Relaxed surfaces of Al5Zn3Be2As5Te5 (P2221)

Miller indices refer to the conventional cell with roughly a = 29.3 Å, b = 5.8 Å, c = 5.8 Å. A slab's termination, or an adsorbate's site, needn't be the most stable one. Unless it was free, the lattice is the bulk crystal's, which may come from another functional.

A (510) slab (30 Al, 30 As, 12 Be, 30 Te and 18 Zn atoms), relaxed in r2SCAN with the first 40 atoms held:
120
Lattice="5.8027 0 0 0 41.0113 0 0 0 25.0602" pbc="T T F"
Al 2.901 39.695 11.231
As 4.342 37.74 11.34
Zn 2.901 2.995 11.442
Te 4.502 5.068 11.45
Te 4.352 9.321 11.393
As 4.362 33.733 11.416
Al 2.901 35.73 11.368
Te 4.41 0.861 11.462
Zn 2.901 7.142 11.488
Be 2.901 11.29 11.534
Te 4.202 13.366 11.545
As 4.352 29.717 11.502
Al 2.901 31.728 11.467
Be 2.901 15.444 11.588
Al 2.901 23.686 11.627
As 4.343 25.702 11.588
Al 2.901 27.712 11.553
Te 4.294 17.455 11.651
As 4.362 21.677 11.682
Zn 2.901 19.744 11.787
Zn 0 37.633 13.274
Al 0 33.691 13.433
As 1.461 35.699 13.378
Te 1.393 39.922 13.409
Be 0 0.921 13.473
Te 1.301 2.999 13.515
Be 0 5.075 13.526
Al 0 29.664 13.508
As 1.441 31.674 13.472
Zn 0 9.223 13.572
Te 1.601 11.297 13.611
Zn 0 13.37 13.619
Te 1.509 15.504 13.599
As 1.46 23.643 13.644
Al 0 25.649 13.593
As 1.451 27.659 13.558
Te 1.451 7.044 13.667
As 1.44 19.636 13.72
Al 0 21.647 13.693
Al 0 17.682 13.829
As 4.426 0.691 6.985
Te 4.413 13.607 7.09
Te 4.566 4.959 7.181
Te 4.634 9.269 7.174
Te 4.283 17.586 7.222
As 4.472 33.704 7.245
As 4.496 37.705 7.154
As 4.493 29.715 7.336
Te 4.403 21.622 7.363
As 4.561 25.756 7.365
Al 3.397 2.665 7.727
Zn 3.308 7.16 7.789
Zn 3.328 11.408 7.827
Al 3.283 39.682 7.768
Be 3.288 15.557 7.901
Al 3.301 35.702 7.883
Be 3.288 19.642 7.979
Al 3.339 27.703 8.033
Al 3.303 31.701 7.966
Zn 3.186 23.955 8.057
Zn 5.733 0.684 9.071
Te 1.359 3.01 9.306
Be 5.798 5.069 9.318
Be 5.772 9.239 9.342
Al 5.757 37.733 9.282
As 1.407 39.78 9.292
Te 1.294 7.141 9.391
Zn 5.739 13.415 9.359
Zn 5.739 17.565 9.411
Al 5.773 29.696 9.442
Al 5.755 33.706 9.354
As 1.398 35.734 9.388
Te 1.563 15.47 9.536
Te 1.486 19.65 9.523
Al 5.746 25.717 9.509
As 1.412 31.72 9.476
Te 1.417 11.213 9.559
Al 5.729 21.83 9.639
As 1.416 23.734 9.649
As 1.436 27.706 9.557
As 4.317 33.642 15.411
Al 2.827 35.546 15.421
Te 4.464 0.895 15.524
Te 4.318 5.152 15.502
As 4.337 29.671 15.503
Te 4.387 37.727 15.537
As 4.313 25.656 15.584
Al 2.872 27.68 15.618
Al 2.845 31.659 15.552
Zn 2.838 39.811 15.649
Zn 2.838 2.95 15.702
Be 2.871 7.126 15.718
Te 4.196 9.224 15.669
Be 2.897 11.296 15.743
As 4.299 21.642 15.673
Al 2.854 23.67 15.706
Te 4.26 13.355 15.754
As 4.308 17.596 15.768
Al 2.856 19.643 15.778
Zn 2.832 15.681 15.989
Al 0.438 29.674 17.027
Zn 0.285 33.422 17.003
Al 0.401 25.675 17.094
Be 0.386 37.734 17.081
Be 0.386 0.808 17.159
Zn 0.427 4.956 17.234
Al 0.4 21.674 17.177
Zn 0.407 9.205 17.271
Al 0.495 13.7 17.333
Al 0.382 17.694 17.292
As 1.591 27.661 17.724
As 1.66 31.62 17.695
Te 1.501 35.754 17.697
As 1.571 23.672 17.815
Te 1.382 39.79 17.838
Te 1.732 7.096 17.886
Te 1.664 11.406 17.88
As 1.595 19.671 17.907
Te 1.511 2.758 17.97
As 1.525 15.674 18.075

A (501) slab (30 Al, 30 As, 12 Be, 30 Te and 18 Zn atoms), relaxed in r2SCAN with the first 40 atoms held:
120
Lattice="5.8045 0 0 0 41.005 0 0 0 25.0666" pbc="T T F"
Al 2.902 1.313 11.23
As 4.362 3.254 11.326
Al 2.902 5.263 11.382
As 4.357 7.27 11.411
Te 4.343 27.539 11.446
Be 2.902 38.027 11.421
Te 4.28 40.048 11.369
Al 2.902 9.279 11.466
As 4.35 11.291 11.504
Al 2.902 13.303 11.542
Zn 2.902 29.726 11.521
Te 4.512 31.794 11.504
Zn 2.902 33.861 11.487
As 4.357 15.312 11.597
Al 2.902 17.319 11.627
Te 4.28 23.539 11.64
Be 2.902 25.56 11.587
Te 4.343 36.048 11.562
As 4.362 19.328 11.683
Al 2.902 21.269 11.778
Zn 0 3.374 13.273
As 1.442 5.321 13.391
Al 0 7.33 13.417
Te 1.462 37.889 13.401
Te 1.524 1.178 13.501
As 1.447 9.336 13.475
Al 0 11.341 13.507
Be 0 35.926 13.525
Zn 0 40.06 13.491
As 1.455 13.344 13.554
Al 0 15.347 13.602
As 1.447 17.352 13.634
Te 1.524 25.51 13.608
Zn 0 27.633 13.618
Be 0 31.767 13.584
Te 1.293 33.846 13.554
Al 0 19.358 13.692
As 1.442 21.367 13.718
Te 1.462 29.804 13.708
Zn 0 23.314 13.836
Te 4.364 35.935 7.049
As 4.455 40.279 6.952
As 4.48 3.275 7.145
Te 4.401 23.267 7.133
As 4.476 7.287 7.241
Te 4.636 27.602 7.218
As 4.492 11.284 7.329
Te 4.373 19.318 7.278
Te 4.506 31.945 7.261
As 4.526 15.252 7.405
Al 3.402 38.302 7.693
Al 3.286 1.273 7.772
Zn 3.311 29.716 7.834
Be 3.286 33.902 7.815
Al 3.299 5.277 7.878
Be 3.297 21.321 7.947
Zn 3.315 25.48 7.853
Al 3.298 9.278 7.958
Al 3.311 13.255 8.047
Al 3.212 17.12 8.094
Zn 5.732 40.304 9.064
As 1.394 1.231 9.3
Al 5.76 3.269 9.263
Te 1.453 33.767 9.297
Zn 5.754 35.91 9.327
As 1.403 5.269 9.391
Al 5.756 7.283 9.355
Zn 5.724 23.472 9.41
Be 5.761 27.618 9.398
Te 1.284 29.711 9.43
Be 5.781 31.781 9.36
Te 1.469 38.076 9.413
As 1.411 9.278 9.47
Al 5.761 11.28 9.45
Te 1.504 21.363 9.504
As 1.415 13.279 9.55
Al 5.78 15.285 9.552
As 1.408 17.288 9.644
Zn 5.716 19.209 9.648
Te 1.422 25.646 9.594
Al 2.822 5.449 15.431
As 4.329 7.351 15.398
Te 4.25 3.179 15.468
As 4.341 11.336 15.496
Be 2.885 1.169 15.6
Al 2.857 9.338 15.554
Al 2.881 13.329 15.619
As 4.313 15.354 15.578
Te 4.32 31.687 15.554
Te 4.468 35.945 15.572
Te 4.335 40.185 15.644
Al 2.865 17.353 15.695
As 4.309 19.372 15.668
As 4.298 23.405 15.748
Zn 2.834 33.864 15.744
Zn 2.849 38.022 15.687
Al 2.862 21.379 15.778
Te 4.265 27.661 15.756
Be 2.865 29.699 15.786
Al 2.874 25.371 15.956
Zn 0.285 7.615 16.994
Al 0.447 11.355 17.013
Zn 0.421 3.229 17.124
Al 0.412 15.355 17.08
Be 0.386 40.076 17.123
Al 0.404 19.35 17.17
Al 0.392 23.369 17.24
Be 0.39 35.992 17.205
Zn 0.428 31.807 17.302
Zn 0.534 27.411 17.366
Te 1.615 1.013 17.687
As 1.662 9.416 17.688
As 1.591 13.364 17.713
Te 1.593 5.393 17.765
As 1.581 17.345 17.796
As 1.562 21.351 17.866
Te 1.723 29.686 17.928
Te 1.383 38.042 17.87
As 1.564 25.357 17.974
Te 1.503 34.052 18.006

A (011) slab (30 Al, 30 As, 12 Be, 30 Te and 18 Zn atoms), relaxed in r2SCAN with the first 40 atoms held:
120
Lattice="8.2076 0 0 0 28.976 0 0 0 24.7448" pbc="T T F"
Te 8.091 11.523 11.249
Te 4.002 17.453 11.234
As 4.103 0 11.345
As 8.202 0 11.35
Al 2.049 4.153 11.347
Al 6.153 4.173 11.347
As 0.011 5.553 11.348
As 4.087 5.553 11.346
Be 6.153 10.025 11.347
Zn 2.049 10.052 11.347
Be 2.049 15.979 11.347
Zn 6.153 15.961 11.347
Zn 2.049 22.13 11.347
Al 6.153 22.119 11.347
As 8.203 23.423 11.333
Al 2.049 27.595 11.347
Al 6.153 27.581 11.347
Te 4.214 11.523 11.446
As 4.102 23.423 11.361
Te 0.095 17.453 11.461
Te 6.163 8.559 13.307
Te 2.16 14.488 13.287
Al 4.1 1.381 13.399
Al 8.204 1.395 13.399
As 2.057 2.776 13.403
As 6.143 2.776 13.395
Zn 4.1 6.846 13.399
Al 8.204 6.857 13.399
Be 4.1 12.997 13.399
Zn 8.204 13.016 13.399
Zn 4.1 18.924 13.399
Be 8.204 18.951 13.399
Te 1.956 20.417 13.41
Te 6.244 20.417 13.388
Al 4.1 24.824 13.399
Al 8.204 24.803 13.399
As 2.044 26.2 13.39
As 6.156 26.2 13.408
Te 2.037 8.559 13.492
Te 6.04 14.488 13.511
Te 3.989 11.554 6.911
Te 8.097 17.502 6.909
As 8.202 5.664 6.978
As 0.002 0.135 7.121
As 4.098 0.146 7.126
As 4.11 5.698 7.118
As 0.013 23.601 7.102
As 4.091 23.662 7.08
Te 0.13 11.674 7.159
Te 4.225 17.601 7.168
Zn 6.136 22.542 7.618
Al 6.192 4.548 7.731
Al 2.015 4.559 7.735
Be 2.076 10.423 7.705
Zn 6.152 10.431 7.671
Zn 2.04 16.375 7.693
Be 6.185 16.379 7.706
Al 2.072 22.562 7.662
Al 2.052 27.972 7.789
Al 6.152 27.984 7.779
Zn 8.203 6.726 9.187
Te 2.031 8.546 9.185
Zn 4.097 12.933 9.161
Be 8.203 12.996 9.216
Te 6.241 14.473 9.151
Zn 8.194 18.878 9.172
Be 4.108 18.954 9.22
Te 2.131 20.4 9.224
Al 0 24.765 9.235
Al 4.102 24.764 9.247
Al 8.205 1.344 9.256
Al 4.102 1.359 9.259
As 2.042 2.74 9.339
As 6.162 2.743 9.348
Al 4.097 6.852 9.253
Te 6.069 20.416 9.272
As 6.154 26.155 9.349
Te 6.169 8.522 9.404
Te 1.957 14.45 9.415
As 2.051 26.154 9.377
Te 8.119 17.428 15.345
As 4.107 5.488 15.422
As 8.195 5.51 15.417
Te 4.004 11.484 15.364
As 4.113 23.352 15.397
As 8.188 23.358 15.436
As 4.099 28.93 15.407
As 8.204 28.933 15.403
Al 2.035 4.11 15.492
Al 6.164 4.093 15.499
Be 2.039 10.026 15.508
Zn 6.155 9.977 15.547
Be 6.149 15.972 15.525
Al 2.046 22.081 15.515
Al 2.047 27.543 15.475
Al 6.152 27.546 15.483
Te 0.086 11.509 15.6
Zn 2.052 15.9 15.559
Te 4.187 17.458 15.62
Zn 6.149 22.028 15.595
Al 4.101 7.29 16.937
Al 4.085 25.207 16.947
Al 4.097 1.78 16.981
Al 8.206 1.769 16.991
Zn 0.003 7.284 16.96
Be 0.03 13.413 17.045
Al 0.009 25.224 16.963
Zn 4.09 13.422 17.067
Zn 8.145 19.35 17.058
Be 4.153 19.374 17.052
As 2.044 2.92 17.641
As 6.155 2.906 17.649
Te 2.07 8.725 17.627
Te 6.282 14.639 17.591
As 6.145 26.326 17.617
As 2.053 26.358 17.635
Te 2.151 20.531 17.685
Te 6.135 8.578 17.839
Te 1.935 14.551 17.841
Te 6.038 20.539 17.836

A (111) slab (30 Al, 30 As, 12 Be, 30 Te and 18 Zn atoms), relaxed in r2SCAN with the first 40 atoms held:
120
Lattice="8.2076 0 0 -4.1025 29.2652 0 0 0 25.886" pbc="T T F"
Be 2.05 9.063 11.193
Zn 6.154 9.09 11.197
Al -0.001 23.982 11.234
Al 4.103 24.003 11.237
Te 3.989 10.56 11.306
As -2.049 25.364 11.439
As 2.046 25.367 11.421
Te 0.111 10.532 11.501
Al -0.003 0.217 12.013
Al 4.101 0.23 12.015
Zn 2.05 14.94 12.026
Be -2.054 14.958 12.028
Te -0.1 16.434 12.123
As 2.04 1.598 12.204
As 6.162 1.597 12.213
Te 4.2 16.402 12.347
Zn -0.003 5.627 12.779
Al 4.101 5.639 12.781
Te 2.06 7.336 12.928
Zn -2.054 21.048 12.891
Al 2.05 21.037 12.889
Te 6.142 7.311 13.111
As -0.001 22.326 13.086
As 4.101 22.33 13.058
Be -0.003 11.718 13.642
Zn 4.101 11.736 13.644
Te 6.265 13.21 13.74
Al 2.05 26.445 13.655
Al -2.054 26.459 13.657
As 0 27.827 13.848
As 4.1 27.826 13.853
Te 1.937 13.178 13.962
Al 2.049 2.673 14.433
Al 6.153 2.693 14.436
Zn -0.003 17.586 14.473
Be 4.101 17.613 14.477
As 0.011 4.06 14.63
As 4.087 4.06 14.629
Te -2.147 19.063 14.693
Te 2.142 19.066 14.672
Te -0.135 11.31 6.97
Te 4.244 11.341 7.232
As 2.059 26.131 7.245
As -2.06 26.177 7.232
Zn 2.03 10.141 7.519
Be 6.192 10.075 7.568
Al -0.018 24.993 7.719
Al 4.122 24.965 7.731
Te 3.996 17.044 7.77
As 2.053 2.318 7.984
As 6.15 2.302 7.972
Te 0.119 17.099 8.038
Zn -2.065 15.81 8.406
Be 2.083 15.821 8.41
Al 0 1.096 8.484
Al 4.099 1.086 8.472
Te 6.15 7.905 8.625
Te 2.045 7.934 8.916
As 0.018 22.895 8.92
As 4.091 22.863 8.943
Al -0.024 6.411 9.245
Zn 4.116 6.394 9.249
Zn 2.041 21.675 9.202
Al -2.035 21.755 9.256
Zn -0.005 12.27 9.5
Be 4.096 12.304 9.53
Te 2.143 13.771 9.618
Al -2.052 26.997 9.582
Al 2.05 26.999 9.573
As -0.001 28.355 9.815
As 4.103 28.353 9.811
Te 6.053 13.711 9.886
Zn 4.079 17.988 10.248
Al 6.14 3.122 10.289
Al 2.063 3.15 10.297
Be 0.01 18.087 10.291
Te -1.983 19.535 10.514
As -0.02 4.512 10.582
As 4.118 4.519 10.598
Te 1.971 19.537 10.591
Te -0.091 9.94 15.329
Be 6.152 8.45 15.405
Al -0.005 23.337 15.398
Al 4.103 23.308 15.405
As -2.061 24.729 15.375
As 2.055 24.726 15.398
Zn 2.046 8.383 15.451
Te 4.191 9.934 15.562
Al -0.004 28.871 16.127
Al 4.1 28.888 16.126
As 2.055 0.989 16.208
As 6.142 0.989 16.196
Zn 6.152 14.324 16.24
Be 2.054 14.398 16.195
Te 4.017 15.85 16.185
Te 0.088 15.834 16.45
Zn 4.12 5.102 16.932
Al -0.016 5.195 16.874
Al -2.051 20.647 17.032
Te 6.156 6.844 17.159
Zn 2.05 20.65 17.181
Al -2.058 26.306 17.21
Al 2.051 26.315 17.219
Zn -0.005 11.612 17.302
Be 4.139 11.609 17.272
As -0.014 21.886 17.266
As 4.117 21.889 17.317
Te 2.051 6.734 17.371
Al 2.082 2.632 18.024
Al 6.108 2.604 18.031
Te 2.185 12.748 17.995
As -0.006 27.335 18.033
As 4.104 27.349 18.031
Be 0.048 17.608 18.112
Zn 4.051 17.621 18.123
Te 6.045 12.608 18.237
As -0.019 3.628 18.759
As 4.106 3.581 18.906
Te -1.94 18.646 18.867
Te 1.929 18.623 19.035
